Relaxed surfaces of Ti3ZnCu2Al6 (P4/mmm)

Miller indices refer to the conventional cell with roughly a = 3.9 Å, c = 11.5 Å. A slab's termination, or an adsorbate's site, needn't be the most stable one. Unless it was free, the lattice is the bulk crystal's, which may come from another functional.

A (113) slab (24 Al, 8 Cu, 12 Ti and 4 Zn atoms), relaxed in RPBE:
48
Lattice="5.6483 0 0 2.8242 14.318 0 0 0 21.6178" pbc="T T F"
Al 1.39 6.852 7.213
Al 4.258 6.852 7.213
Zn 2.824 9.261 7.197
Al 1.453 2.05 7.276
Al 4.195 2.05 7.276
Al 4.211 11.641 7.26
Al 7.086 11.641 7.26
Cu 5.648 4.528 7.426
Cu 5.648 14.05 7.44
Ti 2.824 4.468 7.459
Ti 5.648 9.279 7.595
Ti 2.824 14.014 7.593
Ti 5.648 2.912 9.527
Al 1.417 5.264 9.614
Al 4.231 5.264 9.614
Ti 5.648 12.48 9.561
Al 1.426 0.553 9.729
Al 4.222 0.553 9.729
Cu 2.824 2.866 9.667
Zn 5.648 7.622 9.675
Ti 2.824 7.688 9.698
Cu 2.824 12.399 9.698
Al 4.21 10.115 9.751
Al 7.087 10.115 9.751
Cu 5.648 1.196 11.92
Al 1.386 3.481 11.867
Al 4.263 3.481 11.867
Ti 5.648 5.907 11.919
Zn 2.824 5.974 11.942
Al 4.25 13.042 11.889
Al 7.046 13.042 11.889
Al 4.241 8.332 12.004
Al 7.055 8.332 12.004
Cu 5.648 10.729 11.951
Ti 2.824 1.115 12.057
Ti 2.824 10.684 12.09
Ti 2.824 4.317 14.022
Ti 2.824 13.899 14.025
Cu 2.824 9.068 14.192
Ti 5.648 9.127 14.159
Cu 5.648 13.864 14.178
Al 4.277 11.546 14.341
Al 7.019 11.546 14.341
Al 1.386 1.955 14.358
Al 4.262 1.955 14.358
Zn 5.648 4.334 14.421
Al 1.434 6.744 14.405
Al 4.214 6.744 14.405

A (113) slab with H added as an adsorbate (48 Al, 16 Cu, 1 H, 24 Ti and 8 Zn atoms), relaxed in RPBE with the first 48 atoms held:
97
Lattice="11.2966 0 0 2.8242 14.318 0 0 0 21.6178" pbc="T T F"
Zn 2.824 9.261 5.947
Zn 8.472 9.261 5.947
Al 1.453 2.05 6.026
Al 4.195 2.05 6.026
Al 7.101 2.05 6.026
Al 9.844 2.05 6.026
Al 1.39 6.852 5.963
Al 4.258 6.852 5.963
Al 7.038 6.852 5.963
Al 9.907 6.852 5.963
Al 4.211 11.641 6.01
Al 7.086 11.641 6.01
Al 9.859 11.641 6.01
Al 12.734 11.641 6.01
Ti 2.824 4.468 6.209
Cu 5.648 4.528 6.176
Ti 8.472 4.468 6.209
Cu 11.297 4.528 6.176
Cu 5.648 14.05 6.19
Cu 11.297 14.05 6.19
Ti 5.648 9.279 6.345
Ti 11.297 9.279 6.345
Ti 2.824 14.014 6.343
Ti 8.472 14.014 6.343
Ti 5.648 2.912 8.277
Ti 11.297 2.912 8.277
Ti 5.648 12.48 8.311
Ti 11.297 12.48 8.311
Cu 2.824 2.866 8.417
Cu 8.472 2.866 8.417
Al 1.417 5.264 8.364
Al 4.231 5.264 8.364
Al 7.065 5.264 8.364
Al 9.879 5.264 8.364
Zn 5.648 7.622 8.425
Zn 11.297 7.622 8.425
Ti 2.824 7.688 8.448
Ti 8.472 7.688 8.448
Cu 2.824 12.399 8.448
Cu 8.472 12.399 8.448
Al 1.426 0.553 8.479
Al 4.222 0.553 8.479
Al 7.074 0.553 8.479
Al 9.871 0.553 8.479
Al 4.21 10.115 8.501
Al 7.087 10.115 8.501
Al 9.858 10.115 8.501
Al 12.735 10.115 8.501
Al 1.386 3.48 10.622
Al 4.262 3.483 10.615
Al 7.036 3.483 10.617
Al 9.912 3.483 10.618
Al 4.251 13.039 10.647
Al 7.036 13.049 10.64
Al 12.693 13.04 10.644
Al 9.898 13.058 10.638
Cu 5.652 1.203 10.67
Cu 11.31 1.197 10.679
Ti 5.649 5.91 10.671
Ti 11.297 5.908 10.673
Zn 2.825 5.975 10.694
Zn 8.473 5.98 10.7
Cu 5.643 10.724 10.69
Cu 11.292 10.734 10.702
Ti 2.824 1.116 10.796
Ti 8.484 1.121 10.8
Al 4.241 8.331 10.758
Al 7.057 8.343 10.76
Al 9.887 8.34 10.762
Al 12.703 8.332 10.756
Ti 2.826 10.684 10.828
Ti 8.471 10.711 10.861
Ti 2.827 4.316 12.771
Ti 8.472 4.311 12.776
Ti 2.829 13.894 12.779
Ti 8.459 13.856 12.787
Cu 2.823 9.074 12.937
Ti 5.642 9.13 12.917
Ti 11.306 9.118 12.917
Cu 11.295 13.861 12.923
Cu 8.479 9.061 12.954
Cu 5.634 13.906 12.987
Al 4.265 1.948 13.096
Al 7.029 1.935 13.087
Al 9.915 1.949 13.105
Al 1.392 1.953 13.119
Al 4.266 11.536 13.088
Al 7.034 11.472 13.108
Al 9.972 11.541 13.082
Al 12.687 11.533 13.092
Zn 5.65 4.329 13.172
Zn 11.298 4.332 13.179
Al 1.439 6.737 13.158
Al 4.213 6.74 13.159
Al 7.082 6.739 13.162
Al 9.862 6.738 13.16
H 7.037 13.16 13.904

A (113) slab with H added as an adsorbate (48 Al, 16 Cu, 1 H, 24 Ti and 8 Zn atoms), relaxed in RPBE with the first 48 atoms held:
97
Lattice="11.2966 0 0 2.8242 14.318 0 0 0 21.6178" pbc="T T F"
Zn 2.824 9.261 5.947
Zn 8.472 9.261 5.947
Al 1.453 2.05 6.026
Al 4.195 2.05 6.026
Al 7.101 2.05 6.026
Al 9.844 2.05 6.026
Al 1.39 6.852 5.963
Al 4.258 6.852 5.963
Al 7.038 6.852 5.963
Al 9.907 6.852 5.963
Al 4.211 11.641 6.01
Al 7.086 11.641 6.01
Al 9.859 11.641 6.01
Al 12.734 11.641 6.01
Ti 2.824 4.468 6.209
Cu 5.648 4.528 6.176
Ti 8.472 4.468 6.209
Cu 11.297 4.528 6.176
Cu 5.648 14.05 6.19
Cu 11.297 14.05 6.19
Ti 5.648 9.279 6.345
Ti 11.297 9.279 6.345
Ti 2.824 14.014 6.343
Ti 8.472 14.014 6.343
Ti 5.648 2.912 8.277
Ti 11.297 2.912 8.277
Ti 5.648 12.48 8.311
Ti 11.297 12.48 8.311
Cu 2.824 2.866 8.417
Cu 8.472 2.866 8.417
Al 1.417 5.264 8.364
Al 4.231 5.264 8.364
Al 7.065 5.264 8.364
Al 9.879 5.264 8.364
Zn 5.648 7.622 8.425
Zn 11.297 7.622 8.425
Ti 2.824 7.688 8.448
Ti 8.472 7.688 8.448
Cu 2.824 12.399 8.448
Cu 8.472 12.399 8.448
Al 1.426 0.553 8.479
Al 4.222 0.553 8.479
Al 7.074 0.553 8.479
Al 9.871 0.553 8.479
Al 4.21 10.115 8.501
Al 7.087 10.115 8.501
Al 9.858 10.115 8.501
Al 12.735 10.115 8.501
Al 1.385 3.48 10.618
Al 4.265 3.482 10.617
Al 7.035 3.484 10.62
Al 9.913 3.48 10.619
Al 7.05 13.041 10.639
Al 9.899 13.041 10.639
Al 4.246 13.059 10.632
Al 12.691 13.051 10.648
Cu 5.65 1.198 10.669
Cu 11.293 1.192 10.678
Ti 5.649 5.912 10.669
Ti 11.299 5.911 10.675
Zn 2.827 5.978 10.696
Zn 8.472 5.978 10.699
Cu 5.622 10.74 10.727
Cu 11.304 10.727 10.706
Ti 2.827 1.119 10.806
Ti 8.467 1.12 10.808
Al 7.044 8.341 10.767
Al 9.888 8.331 10.757
Al 12.71 8.339 10.761
Al 4.235 8.351 10.779
Ti 2.814 10.705 10.799
Ti 8.478 10.683 10.831
Ti 2.826 4.307 12.773
Ti 8.478 4.31 12.775
Ti 2.841 13.872 12.789
Ti 8.482 13.898 12.775
Cu 8.468 9.072 12.94
Ti 11.301 9.121 12.912
Cu 5.659 13.856 12.927
Cu 11.303 13.854 12.924
Cu 2.834 9.037 12.998
Ti 5.643 9.128 12.955
Al 1.39 1.943 13.105
Al 4.268 1.948 13.109
Al 9.919 1.938 13.109
Al 7.036 1.954 13.108
Al 4.303 11.532 13.097
Al 7.041 11.549 13.075
Al 9.932 11.538 13.091
Al 12.67 11.521 13.073
Zn 5.659 4.332 13.177
Zn 11.298 4.326 13.173
Al 1.441 6.729 13.162
Al 4.214 6.717 13.154
Al 7.09 6.731 13.162
Al 9.866 6.735 13.157
H 4.205 9.846 13.971

A (113) slab with H added as an adsorbate (48 Al, 16 Cu, 1 H, 24 Ti and 8 Zn atoms), relaxed in RPBE with the first 48 atoms held:
97
Lattice="11.2966 0 0 2.8242 14.318 0 0 0 21.6178" pbc="T T F"
Zn 2.824 9.261 5.947
Zn 8.472 9.261 5.947
Al 1.453 2.05 6.026
Al 4.195 2.05 6.026
Al 7.101 2.05 6.026
Al 9.844 2.05 6.026
Al 1.39 6.852 5.963
Al 4.258 6.852 5.963
Al 7.038 6.852 5.963
Al 9.907 6.852 5.963
Al 4.211 11.641 6.01
Al 7.086 11.641 6.01
Al 9.859 11.641 6.01
Al 12.734 11.641 6.01
Ti 2.824 4.468 6.209
Cu 5.648 4.528 6.176
Ti 8.472 4.468 6.209
Cu 11.297 4.528 6.176
Cu 5.648 14.05 6.19
Cu 11.297 14.05 6.19
Ti 5.648 9.279 6.345
Ti 11.297 9.279 6.345
Ti 2.824 14.014 6.343
Ti 8.472 14.014 6.343
Ti 5.648 2.912 8.277
Ti 11.297 2.912 8.277
Ti 5.648 12.48 8.311
Ti 11.297 12.48 8.311
Cu 2.824 2.866 8.417
Cu 8.472 2.866 8.417
Al 1.417 5.264 8.364
Al 4.231 5.264 8.364
Al 7.065 5.264 8.364
Al 9.879 5.264 8.364
Zn 5.648 7.622 8.425
Zn 11.297 7.622 8.425
Ti 2.824 7.688 8.448
Ti 8.472 7.688 8.448
Cu 2.824 12.399 8.448
Cu 8.472 12.399 8.448
Al 1.426 0.553 8.479
Al 4.222 0.553 8.479
Al 7.074 0.553 8.479
Al 9.871 0.553 8.479
Al 4.21 10.115 8.501
Al 7.087 10.115 8.501
Al 9.858 10.115 8.501
Al 12.735 10.115 8.501
Al 1.385 3.483 10.621
Al 4.263 3.488 10.622
Al 7.03 3.49 10.623
Al 9.91 3.485 10.621
Al 4.251 13.04 10.64
Al 7.044 13.04 10.64
Al 9.897 13.051 10.641
Al 12.694 13.052 10.642
Cu 5.648 1.205 10.671
Cu 11.297 1.201 10.674
Ti 5.647 5.928 10.697
Ti 11.297 5.909 10.665
Zn 2.81 5.968 10.675
Zn 8.487 5.968 10.676
Cu 5.649 10.716 10.706
Cu 11.297 10.743 10.694
Ti 2.824 1.115 10.805
Ti 8.47 1.123 10.804
Al 4.24 8.348 10.763
Al 7.055 8.347 10.763
Al 9.889 8.332 10.756
Al 12.703 8.333 10.755
Ti 2.814 10.694 10.83
Ti 8.481 10.693 10.83
Ti 2.824 4.325 12.779
Ti 8.473 4.324 12.78
Ti 2.831 13.893 12.78
Ti 8.467 13.895 12.778
Cu 2.799 9.073 12.933
Cu 8.498 9.072 12.933
Ti 11.297 9.13 12.906
Cu 5.65 13.852 12.923
Cu 11.297 13.869 12.93
Ti 5.649 9.073 12.958
Al 1.387 1.952 13.107
Al 4.263 1.956 13.104
Al 7.03 1.956 13.104
Al 9.913 1.951 13.109
Al 4.142 6.745 13.103
Al 7.156 6.744 13.104
Al 4.279 11.52 13.083
Al 7.017 11.523 13.081
Al 9.927 11.547 13.091
Al 12.665 11.548 13.09
Zn 11.297 4.338 13.177
Zn 5.649 4.365 13.161
Al 1.41 6.741 13.172
Al 9.888 6.741 13.172
H 5.641 7.519 14.055
